Relaxed surfaces of TmLuO4 (P21/m)

Miller indices refer to the conventional cell with roughly a = 6.8 Å, b = 3.6 Å, c = 6.1 Å, beta = 96.0°. A slab's termination, or an adsorbate's site, needn't be the most stable one. Unless it was free, the lattice is the bulk crystal's, which may come from another functional.

A (11-1) slab (8 Lu, 32 O and 8 Tm atoms), relaxed in r2SCAN:
48
Lattice="7.0414 0 0 -2.4412 7.252 0 0 0 25.5735" pbc="T T F"
O 2.131 2.53 7.792
O 0.91 6.167 7.793
O 6.082 2.489 8.102
O 4.863 6.121 8.12
Lu 1.903 0.442 8.39
Tm 0.678 4.063 8.379
Tm 3.989 3.132 8.732
Lu 2.764 6.758 8.743
O -0.367 1.319 8.796
O -1.58 4.945 8.8
O 3.803 1.094 9.431
O 2.58 4.717 9.419
O 1.45 0.09 10.518
O 0.234 3.711 10.512
O 4.269 3.5 10.961
O 3.052 7.123 10.969
Lu -0.002 1.624 11.181
Tm -1.225 5.245 11.179
Lu 3.349 0.715 11.537
Tm 2.135 4.345 11.532
O 4.918 2.452 11.757
O 3.702 6.074 11.762
O 1.903 2.265 12.216
O 0.68 5.892 12.211
O -0.392 1.243 13.357
O -1.61 4.868 13.362
O 3.635 1.056 13.816
O 2.409 4.686 13.811
Lu 5.203 2.792 14.037
Tm 3.977 6.415 14.042
Lu 1.513 1.884 14.393
Tm 0.296 5.515 14.394
O 4.284 0.008 14.613
O 3.06 3.637 14.604
O 0.061 3.418 15.055
O -1.164 7.049 15.062
O 4.75 2.414 16.142
O 3.531 6.042 16.155
Tm 4.564 0.376 16.841
O 1.879 2.189 16.778
Lu 3.348 4.002 16.831
O 0.651 5.815 16.774
Lu -0.391 3.066 17.184
Tm -1.608 6.696 17.194
O 2.471 1.019 17.472
O 1.249 4.638 17.454
O 6.422 0.978 17.782
O 5.201 4.593 17.78

A (201) slab (8 Lu, 32 O and 8 Tm atoms), relaxed in r2SCAN:
48
Lattice="3.6027 0 0 0 14.4507 0 0 0 25.7368" pbc="T T F"
O 2.702 0.45 7.838
O 0.901 7.675 7.841
O 0.901 5.097 8.275
O 2.702 12.316 8.254
Lu 2.702 6.605 8.468
Tm 0.901 13.82 8.453
O 0.901 3.742 8.892
O 2.702 10.968 8.887
Tm 2.702 2.224 9.009
Lu 0.901 9.451 9.009
O 0.901 1.211 9.762
O 2.702 8.446 9.768
O 2.702 5.772 10.496
O 0.901 12.987 10.493
O 2.702 3.178 11.086
O 0.901 10.396 11.092
Tm 0.901 4.687 11.161
Lu 2.702 11.916 11.171
Lu 0.901 0.388 11.773
Tm 2.702 7.615 11.783
O 2.702 1.925 11.86
O 0.901 9.139 11.858
O 0.901 6.537 12.487
O 2.702 13.77 12.484
O 2.702 11.156 13.25
O 0.901 3.923 13.253
O 0.901 1.317 13.877
O 2.702 8.554 13.878
Lu 2.702 2.853 13.964
Tm 0.901 10.077 13.954
Lu 0.901 5.777 14.566
O 2.702 7.296 14.645
Tm 2.702 13.005 14.575
O 0.901 0.064 14.65
O 2.702 4.705 15.244
O 0.901 11.92 15.241
O 2.702 2.031 15.975
O 0.901 9.246 15.969
Tm 0.901 1.018 16.728
Lu 2.702 8.242 16.728
O 0.901 6.724 16.85
O 2.702 13.95 16.845
Tm 2.702 3.873 17.284
Lu 0.901 11.087 17.269
O 0.901 5.377 17.483
O 2.702 12.595 17.461
O 0.901 2.792 17.899
O 2.702 10.017 17.896

A (001) slab (4 Lu, 16 O and 4 Tm atoms), relaxed in r2SCAN:
24
Lattice="3.6027 0 0 0 6.7507 0 0 0 25.5781" pbc="T T F"
O 0.901 3.05 7.648
O 2.702 6.435 7.647
Lu 0.901 0.867 8.159
Tm 2.702 4.239 8.156
O 2.702 1.637 9.503
O 0.901 5.008 9.492
O 2.702 2.991 10.083
O 0.901 6.359 10.081
Lu 2.702 0.321 11.425
Tm 0.901 3.701 11.417
O 0.901 1.546 11.908
O 2.702 4.926 11.913
O 2.702 0.325 13.67
O 0.901 3.696 13.665
Lu 0.901 1.55 14.153
Tm 2.702 4.921 14.162
O 2.702 2.263 15.497
O 0.901 5.63 15.495
O 0.901 0.234 16.075
O 2.702 3.614 16.086
Lu 2.702 1.004 17.419
Tm 0.901 4.383 17.422
O 0.901 2.187 17.931
O 2.702 5.572 17.93

A (11-2) slab (10 Lu, 40 O and 10 Tm atoms), relaxed in r2SCAN:
60
Lattice="7.6519 0 0 -3.7091 8.5425 0 0 0 27.3643" pbc="T T F"
O 2.111 4.171 7.607
O 1.24 1.273 8.338
O 5.051 1.76 8.439
Lu 2.982 2.53 8.643
O 1.023 4.05 8.61
Tm -0.537 2.462 8.68
Tm 5.037 0.106 9.925
O 3.883 6.68 9.914
O 0.043 6.781 9.905
Lu -2.471 8.5 9.986
O 3.152 1.026 10.347
O 7.033 1.045 10.302
O -0.889 3.827 10.397
O 3.114 3.835 10.45
Tm 1.13 4.933 10.662
O -1.193 6.734 10.707
O 2.606 6.772 10.654
Lu 4.932 4.936 10.898
O 5.338 0.486 12.134
Tm -0.821 2.328 12.093
Lu 3.001 2.323 12.091
O 1.497 0.472 12.183
O 1.109 3.391 12.377
O 4.94 3.38 12.489
O 0.88 6.128 12.682
O 4.694 6.138 12.71
O 0.289 0.478 13.016
O 4.155 0.479 13.001
Lu -1.006 7.182 13.027
Tm 2.771 7.187 13.074
O -0.56 2.74 14.348
Tm 0.901 4.573 14.29
Lu 4.677 4.579 14.337
O 3.226 2.739 14.363
O -1.022 5.623 14.654
O 2.792 5.632 14.682
O -1.269 8.381 14.875
O 2.563 8.369 14.987
O 2.043 2.732 15.23
O 5.884 2.746 15.181
Tm 0.55 0.89 15.271
Lu 4.38 0.895 15.273
Lu -1.26 6.825 16.466
O 1.066 4.989 16.71
O 4.865 5.027 16.657
Tm 2.541 6.827 16.702
O 0.557 7.926 16.915
O 4.228 2.192 17.017
O -3.091 7.933 16.968
O 0.348 2.173 17.063
Tm 2.344 3.112 17.439
Lu 6.143 3.26 17.378
O 3.628 4.98 17.459
O -0.211 5.081 17.45
Lu 4.398 0.688 18.721
Tm 0.266 0.756 18.684
O 2.649 7.71 18.754
O 2.33 1.458 18.926
O 6.141 1.945 19.026
O 1.561 7.59 19.757

A (11-1) slab (12 Lu, 48 O and 12 Tm atoms), relaxed in r2SCAN with the first 24 atoms held:
72
Lattice="7.0414 0 0 -2.4412 7.252 0 0 0 31.3057" pbc="T T F"
O -0.405 1.237 13.383
O -1.623 4.87 13.382
O 3.65 1.044 13.806
O 2.427 4.675 13.802
Lu 5.188 2.788 14.083
Tm 3.966 6.409 14.084
Lu 1.522 1.889 14.357
Tm 0.303 5.52 14.355
O 4.282 0.002 14.637
O 3.059 3.633 14.634
O 0.073 3.44 15.057
O -1.15 7.059 15.057
O 4.793 2.407 16.249
O 3.575 6.04 16.248
O 1.807 2.213 16.672
O 0.584 5.844 16.668
Lu 3.344 3.957 16.949
Tm 4.564 0.327 16.95
Lu -0.321 3.058 17.223
Tm -1.541 6.689 17.222
O 2.439 1.171 17.503
O 1.216 4.802 17.5
O 6.489 0.976 17.923
O 5.271 4.609 17.923
O 2.126 2.525 7.797
O 0.906 6.161 7.8
O 6.077 2.482 8.102
O 4.858 6.114 8.119
Lu 1.896 0.437 8.396
Tm 0.671 4.057 8.386
Tm 3.987 3.127 8.733
Lu 2.761 6.752 8.744
O -0.374 1.315 8.803
O -1.587 4.94 8.806
O 3.802 1.089 9.433
O 2.58 4.713 9.421
O 1.441 0.085 10.522
O 0.226 3.704 10.517
O 4.268 3.493 10.965
O 3.05 7.118 10.974
Lu -0.015 1.618 11.192
Tm -1.238 5.24 11.188
Lu 3.352 0.713 11.531
Tm 2.138 4.342 11.527
O 4.912 2.457 11.783
O 3.696 6.078 11.785
O 1.902 2.26 12.201
O 0.679 5.887 12.193
O 2.964 3.586 19.104
O 1.746 7.212 19.113
O -0.045 3.389 19.522
O -1.271 7.021 19.52
Tm 2.729 1.505 19.779
Lu 1.514 5.134 19.775
Tm 6.104 0.606 20.118
Lu 4.881 4.228 20.114
O 0.598 2.353 20.34
O -0.624 5.981 20.332
O 4.641 2.142 20.788
O 3.425 5.761 20.783
O 2.286 1.134 21.885
O 1.064 4.757 21.873
O 6.454 0.907 22.5
O 5.24 4.531 22.502
Tm 0.88 2.719 22.573
Lu -0.336 6.346 22.562
Tm 4.195 1.789 22.92
Lu 2.97 5.409 22.91
O 5.831 3.365 23.204
O 4.609 6.985 23.187
O 2.741 3.322 23.509
O 1.52 6.937 23.506
